Relaxed surfaces of BeB5Ta3 (Amm2)

Miller indices refer to the conventional cell with roughly a = 3.2 Å, b = 3.1 Å, c = 16.6 Å. A slab's termination, or an adsorbate's site, needn't be the most stable one. Unless it was free, the lattice is the bulk crystal's, which may come from another functional.

A (113) slab (25 B, 5 Be and 15 Ta atoms), relaxed in r2SCAN with the first 14 atoms held:
45
Lattice="4.5333 0 0 -1.2556 8.8598 0 0 0 23.9898" pbc="T T F"
B 3.359 5.455 10.247
B 2.267 2.542 10.264
Be -0.082 8.438 10.259
B 2.267 5.842 11.634
B 0.082 0.04 11.677
B 1.174 2.931 11.652
Ta 2.348 0.856 12.016
Ta 3.441 3.757 11.994
Ta 0 6.692 11.987
B 1.174 4.586 12.339
B 0.082 1.674 12.356
Be 2.267 7.57 12.351
B 3.522 2.062 13.744
B 0.082 4.973 13.726
B 0.034 1.765 7.503
B 1.025 4.665 7.53
B 2.131 7.517 7.514
Be 3.33 0.465 7.836
B -0.09 3.418 7.806
Ta 2.173 2.629 7.927
Ta 3.261 5.491 7.928
B 0.975 6.329 7.887
Ta -0.194 8.431 7.89
B 2.288 0.887 9.517
B 3.374 3.791 9.58
B -0.073 6.709 9.555
Ta 0.001 1.713 9.913
Ta 1.083 4.624 9.927
Ta 2.189 7.578 9.899
B 1.177 8.017 13.792
Ta 1.275 2.902 14.071
Ta 2.327 5.809 14.094
Ta -1.087 8.855 14.071
B 2.422 0.806 14.444
B 3.513 3.737 14.437
Be 0.049 6.704 14.487
B 2.463 4.086 16.011
B 1.381 1.192 16.148
Ta 3.642 2.012 16.064
Ta 0.178 4.906 16.066
B -0.954 7.143 16.13
Ta 1.288 8.003 16.103
B 1.328 2.868 16.461
B -1.007 8.811 16.49
Be 2.403 5.823 16.713

A (106) slab (25 B, 5 Be and 15 Ta atoms), relaxed in r2SCAN with the first 14 atoms held:
45
Lattice="3.1474 0 0 -1.5737 12.7576 0 0 0 24.0396" pbc="T T F"
B 0 3.365 10.312
B 0 11.914 10.26
B 0 10.764 11.635
B 0 2.231 11.669
Be 1.574 6.491 11.66
Ta 1.574 4.05 12.036
Ta 0 8.352 11.977
Ta 1.574 12.592 11.992
B 1.574 10.194 12.318
B 1.574 1.659 12.353
B 0 5.868 12.404
B 1.574 0.51 13.728
B 0 4.734 13.762
Be 1.574 8.994 13.753
Be 1.573 1.49 7.305
B -0.001 5.774 7.518
B 1.572 9.971 7.506
B -0.002 9.339 7.828
Ta -0.001 3.352 7.912
B 1.573 5.151 7.856
Ta 1.573 7.558 7.905
Ta -0.001 11.72 7.967
B -0.001 0.814 8.084
Be 1.573 4.022 9.561
B 0 8.259 9.55
B 1.573 12.49 9.552
Ta 1.573 1.55 9.903
Ta 0 5.85 9.939
Ta 1.574 10.07 9.913
B 1.574 7.677 10.209
Ta 0 2.335 14.076
Ta 1.574 6.56 14.106
Ta 0 10.852 14.089
B 1.574 4.149 14.435
B 1.574 12.68 14.441
B 0 8.35 14.498
Ta 1.574 0.692 16.051
Ta 0 4.84 16.082
B 0.001 7.246 16.131
Ta 1.575 9.053 16.13
Be 1.574 11.536 16.129
B 1.575 3.062 16.17
B 0.001 2.434 16.485
B 1.574 6.61 16.486
B 0.001 10.728 16.492

A (111) slab (25 B, 5 Be and 15 Ta atoms), relaxed in r2SCAN with the first 15 atoms held:
45
Lattice="4.5333 0 0 1.0926 8.2604 0 0 0 25.6291" pbc="T T F"
B 4.615 0.664 11.205
Ta 2.348 1.539 11.326
B 4.615 2.416 11.448
B 4.615 5.955 11.938
Ta 2.348 6.867 12.064
Be 4.615 7.808 12.194
B 3.522 3.144 12.692
Ta 1.256 4.029 12.814
B 3.522 4.919 12.938
B 2.43 0.354 13.449
Ta 0.163 1.229 13.57
B 2.43 2.106 13.692
B 2.43 5.645 14.181
Ta 4.696 6.556 14.308
Be 2.43 7.498 14.438
Be 3.423 0.179 7.525
B 4.49 6.581 7.512
Ta 2.196 7.4 7.74
B 3.358 5.436 8.111
B 3.388 3.749 8.274
Ta 1.091 4.683 8.434
B 2.233 0.96 8.768
B 2.245 2.694 9.001
Ta 4.533 1.838 9.094
B 2.285 6.263 9.735
Ta 4.558 7.186 9.847
Be 2.301 8.125 9.964
B 1.183 3.436 10.447
Ta 3.431 4.331 10.6
B 1.169 5.225 10.687
B 1.353 2.843 14.941
Ta 3.624 3.741 15.025
B 1.339 4.634 15.171
B 0.217 0.029 15.708
Ta 2.511 0.92 15.754
B 4.77 1.8 15.899
B 4.807 5.319 16.496
Ta 2.534 6.274 16.551
Be 4.797 7.135 16.933
Ta 1.431 3.386 17.19
B 3.658 4.336 17.344
B 3.695 2.661 17.569
Ta 0.34 0.7 17.886
B 3.583 8.09 17.941
B 2.566 1.494 18.117

A (110) slab (45 B, 9 Be and 27 Ta atoms), relaxed in r2SCAN with the first 36 atoms held:
81
Lattice="4.5333 0 0 0 16.3648 0 0 0 25.0934" pbc="T T F"
B 0.082 0.984 10.848
Ta 2.348 1.867 10.848
B 0.082 2.753 10.848
B 0.082 6.326 10.848
Ta 2.348 7.246 10.848
Be 0.082 8.196 10.848
B 0.082 11.827 10.848
Ta 2.348 12.72 10.848
B 0.082 13.619 10.848
Be 3.522 0.014 11.98
B 3.522 3.644 11.98
Ta 1.256 4.538 11.98
B 3.522 5.436 11.98
B 3.522 9.166 11.98
Ta 1.256 10.05 11.98
B 3.522 10.935 11.98
B 3.522 14.508 11.98
Ta 1.256 15.428 11.98
B 2.43 0.984 13.113
Ta 0.163 1.867 13.113
B 2.43 2.753 13.113
B 2.43 6.326 13.113
Ta 0.163 7.246 13.113
Be 2.43 8.196 13.113
B 2.43 11.827 13.113
Ta 0.163 12.72 13.113
B 2.43 13.619 13.113
Be 1.337 0.014 14.246
B 1.337 3.644 14.246
Ta 3.604 4.538 14.246
B 1.337 5.436 14.246
B 1.337 9.166 14.246
Ta 3.604 10.05 14.246
B 1.337 10.935 14.246
B 1.337 14.508 14.246
Ta 3.604 15.428 14.246
Be 3.42 0.005 7.277
B 3.379 3.69 7.519
B 3.388 5.374 7.536
B 3.392 14.529 7.511
Ta 1.096 15.365 7.62
Ta 1.07 4.533 7.654
B 2.256 2.675 8.334
B 2.263 13.479 8.275
B 2.241 0.942 8.414
B 2.255 6.388 8.363
Be 2.306 8.256 8.406
Ta 0.003 1.863 8.597
B 2.289 11.82 8.635
Ta 0.001 7.148 8.674
Ta 0.002 12.764 8.686
B 1.149 10.883 9.516
B 1.137 9.135 9.567
Be 1.205 0.024 9.73
B 1.189 3.64 9.738
B 1.188 5.443 9.741
Ta 3.43 10.049 9.731
B 1.191 14.512 9.749
Ta 3.459 15.454 9.737
Ta 3.428 4.528 9.78
Ta 2.515 1.849 15.325
B 0.22 0.942 15.417
B 0.24 2.73 15.351
Ta 2.542 7.261 15.377
Ta 2.544 12.729 15.364
B 0.275 6.304 15.455
B 0.292 13.619 15.527
Be 0.276 8.172 15.613
B 0.274 11.853 15.551
Ta 1.424 4.487 16.411
B 3.656 5.457 16.442
Ta 1.468 10.074 16.355
B 3.665 14.495 16.436
Ta 1.446 15.494 16.437
B 3.602 9.228 16.521
B 3.662 10.908 16.474
B 3.688 3.821 16.874
Be 3.713 16.283 16.86
Ta 0.331 1.924 17.472
B 2.495 1.074 17.632
B 2.56 2.742 17.589
